Relaxed structures: Fm-3m Cu(111) on Pm-3m Ca3PN(110)

11 cells of Cu(111) on 2 of Ca3PN(110), with [2-31] along [1-10]; the film is strained by +4.7% and −1.8% in the plane and −0.7% along its normal. The learned potential PET-MAD placed the film on the substrate, for up to three pairs of terminations. DFT then relaxed up to 6 Å on each side of the interface, with the rest of the substrate held and the rest of the film rigid, and the same atoms of each slab alone.

The strained slab of Fm-3m Cu(111) alone (Cu66), relaxed in r2SCAN+rVV10:
66
Lattice="0 6.6432 0 -9.3948 0 0 0 0 24" pbc="T T F"
Cu -2.303 0.241 6.974
Cu -9.132 0.85 6.976
Cu -6.571 1.451 6.976
Cu -4.011 2.054 6.976
Cu -1.448 2.659 6.975
Cu -8.28 3.264 6.976
Cu -5.717 3.868 6.978
Cu -3.159 4.47 6.974
Cu -0.591 5.076 6.974
Cu -7.425 5.679 6.975
Cu -4.862 6.284 6.975
Cu -7.7 0.519 8.98
Cu -5.14 1.125 8.978
Cu -2.575 1.728 8.979
Cu -0.014 2.332 8.979
Cu -6.846 2.935 8.979
Cu -4.282 3.539 8.98
Cu -1.721 4.144 8.977
Cu -8.553 4.748 8.98
Cu -5.99 5.352 8.979
Cu -3.43 5.955 8.979
Cu -0.865 6.559 8.977
Cu -6.263 0.193 10.993
Cu -3.701 0.798 10.991
Cu -1.137 1.401 10.992
Cu -7.971 2.005 10.993
Cu -5.409 2.609 10.993
Cu -2.845 3.213 10.992
Cu -0.284 3.818 10.991
Cu -7.116 4.421 10.992
Cu -4.553 5.025 10.992
Cu -1.992 5.63 10.991
Cu -8.825 6.232 10.991
Cu -2.264 0.468 13.005
Cu -9.096 1.072 13.005
Cu -6.534 1.676 13.005
Cu -3.972 2.28 13.005
Cu -1.41 2.884 13.005
Cu -8.242 3.487 13.005
Cu -5.68 4.091 13.005
Cu -3.118 4.695 13.005
Cu -0.556 5.299 13.005
Cu -7.388 5.903 13.005
Cu -4.826 6.507 13.005
Cu -0.822 0.136 15.021
Cu -7.654 0.74 15.021
Cu -5.092 1.344 15.021
Cu -2.53 1.948 15.021
Cu -9.362 2.552 15.021
Cu -6.8 3.155 15.021
Cu -4.238 3.759 15.021
Cu -1.676 4.363 15.021
Cu -8.508 4.967 15.021
Cu -5.946 5.571 15.021
Cu -3.384 6.175 15.021
Cu -6.213 0.406 17.026
Cu -3.651 1.01 17.026
Cu -1.089 1.614 17.026
Cu -7.922 2.218 17.026
Cu -5.359 2.822 17.026
Cu -2.797 3.426 17.026
Cu -0.235 4.03 17.026
Cu -7.067 4.634 17.026
Cu -4.505 5.238 17.026
Cu -1.943 5.842 17.026
Cu -8.776 6.446 17.026
